Relaxed structures: Fm-3m Au(111) on I4/m XeIF7(112)

11 cells of Au(111) on 1 of XeIF7(112), with [2-31] along [11-1]; the film is strained by +1.5% and −4.7% in the plane and +2.1% along its normal. The learned potential PET-MAD placed the film on the substrate, for up to three pairs of terminations. DFT then relaxed up to 6 Å on each side of the interface, with the rest of the substrate held and the rest of the film rigid, and the same atoms of each slab alone.

The interface (Au55F70I10Xe10), relaxed in r2SCAN+rVV10:
145
Lattice="7.4328 0 0 0 10.4867 0 0 0 44.8" pbc="T T F"
F 1.576 4.207 7.189
F 1.447 6.77 7.931
F 4.295 6.958 7.99
F 0.592 9.487 7.967
F 2.874 10.424 7.953
F 1.099 1.565 8.415
F 5.06 4.382 8.602
I 2.294 5.216 8.653
Xe 5.624 2.54 9.186
Xe 5.676 7.718 9.247
F 0.582 4.982 9.345
I 1.592 10.43 9.302
F 2.571 3.578 9.613
F 6.205 0.669 9.73
F 2.502 8.8 9.748
F 2.984 0.909 10.197
F 2.547 6.135 10.315
F 7.069 8.531 10.49
F 0.595 1.85 11.541
F 4.578 9.553 11.602
F 4.397 4.325 11.771
F 6.644 5.252 11.846
F 5.043 1.629 12.09
F 4.884 6.88 12.283
F 1.389 9.742 12.311
I 5.953 0.005 12.547
Xe 1.92 2.622 12.871
Xe 1.92 7.865 12.871
I 5.325 5.243 13.181
F 2.463 5.979 13.417
F 6.378 8.869 13.458
F 6.219 3.626 13.616
F 4.644 0 13.859
F 6.857 0.939 13.939
F 6.698 6.182 14.097
F 3.25 3.392 14.208
F 4.288 7.095 15.251
F 0.841 4.304 15.362
F 0.681 9.548 15.521
F 2.895 0 15.6
F 1.319 6.861 15.843
F 1.16 1.618 16.002
F 5.075 4.508 16.042
I 2.214 5.243 16.278
Xe 5.619 2.622 16.588
Xe 5.619 7.865 16.588
I 1.591 0 16.898
F 6.162 0.736 17.134
F 2.644 3.626 17.174
F 2.485 8.869 17.332
F 0.91 5.243 17.576
F 3.123 6.182 17.655
F 2.964 0.939 17.814
F 6.949 8.635 17.925
F 0.554 1.852 18.968
F 4.539 9.548 19.078
F 4.38 4.304 19.237
F 6.593 5.243 19.317
F 5.018 1.618 19.56
F 4.859 6.861 19.718
F 1.341 9.751 19.759
I 5.912 0 19.994
Xe 1.871 2.626 20.305
Xe 1.869 7.86 20.3
I 5.285 5.246 20.625
F 2.381 5.969 20.828
F 6.343 8.87 20.895
F 6.182 3.627 21.067
F 4.601 0.003 21.293
F 6.82 0.942 21.376
F 6.654 6.19 21.542
F 3.185 3.391 21.649
F 4.15 7.066 22.689
F 0.792 4.282 22.809
F 0.56 9.522 23.03
F 2.812 10.329 22.997
F 1.289 6.866 23.276
F 1.172 1.582 23.452
F 5.005 4.512 23.487
I 2.158 5.238 23.725
Xe 5.547 7.859 24.017
Xe 5.617 2.661 24.11
I 1.56 10.438 24.355
F 2.58 3.64 24.686
F 6.232 0.86 24.778
F 2.415 8.817 24.857
F 0.806 5.264 25.003
F 3.074 6.148 25.134
F 3.037 0.869 25.169
F 6.924 8.63 25.357
Au 7.334 1.026 27.83
Au 5.3 2.922 27.848
Au 5.966 5.778 27.844
Au 4.628 0.074 27.872
Au 2.592 1.988 27.885
Au 0.555 3.874 27.854
Au 3.274 4.824 27.882
Au 1.243 6.731 27.891
Au 3.947 7.694 27.878
Au 6.652 8.648 27.907
Au 1.921 9.603 27.903
Au 5.657 1.322 30.339
Au 0.92 2.269 30.343
Au 3.628 3.222 30.347
Au 6.327 4.177 30.344
Au 1.595 5.123 30.341
Au 4.301 6.081 30.347
Au 7 7.03 30.343
Au 4.979 8.945 30.344
Au 0.246 9.902 30.347
Au 2.955 0.367 30.352
Au 2.274 7.987 30.352
Au 1.279 0.677 32.747
Au 3.982 1.631 32.747
Au 6.685 2.584 32.747
Au 1.955 3.537 32.747
Au 4.657 4.491 32.747
Au 7.36 5.444 32.747
Au 2.63 6.397 32.747
Au 5.333 7.351 32.747
Au 0.603 8.304 32.747
Au 3.306 9.257 32.747
Au 6.009 10.211 32.747
Au 4.423 0.036 35.171
Au 7.126 0.989 35.171
Au 2.396 1.942 35.171
Au 5.099 2.896 35.171
Au 0.369 3.849 35.171
Au 3.072 4.802 35.171
Au 5.775 5.756 35.171
Au 1.045 6.709 35.171
Au 3.748 7.662 35.171
Au 6.45 8.616 35.171
Au 1.721 9.569 35.171
Au 2.834 0.351 37.661
Au 5.537 1.304 37.661
Au 0.807 2.258 37.661
Au 3.51 3.211 37.661
Au 6.213 4.164 37.661
Au 1.483 5.118 37.661
Au 4.186 6.071 37.661
Au 6.888 7.024 37.661
Au 2.158 7.978 37.661
Au 4.861 8.931 37.661
Au 0.131 9.884 37.661

The strained slab of Fm-3m Au(111) alone (Au55), relaxed in r2SCAN+rVV10:
55
Lattice="7.4328 0 0 0 10.4867 0 0 0 23.04" pbc="T T F"
Au 4.61 0.043 6.607
Au 7.315 0.996 6.61
Au 2.583 1.95 6.609
Au 5.286 2.902 6.605
Au 0.553 3.856 6.607
Au 3.256 4.807 6.608
Au 5.959 5.763 6.607
Au 1.23 6.714 6.608
Au 3.934 7.67 6.612
Au 6.638 8.623 6.609
Au 1.909 9.575 6.602
Au 2.977 0.36 9.097
Au 5.681 1.313 9.097
Au 0.951 2.267 9.098
Au 3.655 3.22 9.097
Au 6.356 4.174 9.096
Au 1.626 5.126 9.098
Au 4.329 6.079 9.097
Au 7.032 7.033 9.097
Au 2.301 7.986 9.101
Au 5.005 8.94 9.097
Au 0.275 9.893 9.095
Au 1.362 0.688 11.524
Au 4.065 1.642 11.524
Au 6.768 2.595 11.524
Au 2.038 3.548 11.524
Au 4.741 4.502 11.524
Au 0.011 5.455 11.524
Au 2.714 6.408 11.524
Au 5.417 7.362 11.524
Au 0.686 8.315 11.524
Au 3.389 9.268 11.524
Au 6.092 10.222 11.524
Au 4.507 0.047 13.948
Au 7.21 1 13.948
Au 2.48 1.954 13.948
Au 5.182 2.907 13.948
Au 0.452 3.86 13.948
Au 3.155 4.814 13.948
Au 5.858 5.767 13.948
Au 1.128 6.72 13.948
Au 3.831 7.673 13.948
Au 6.534 8.627 13.948
Au 1.804 9.58 13.948
Au 2.917 0.362 16.438
Au 5.62 1.315 16.438
Au 0.89 2.269 16.438
Au 3.593 3.222 16.438
Au 6.296 4.176 16.438
Au 1.566 5.129 16.438
Au 4.269 6.082 16.438
Au 6.972 7.036 16.438
Au 2.242 7.989 16.438
Au 4.944 8.942 16.438
Au 0.214 9.896 16.438
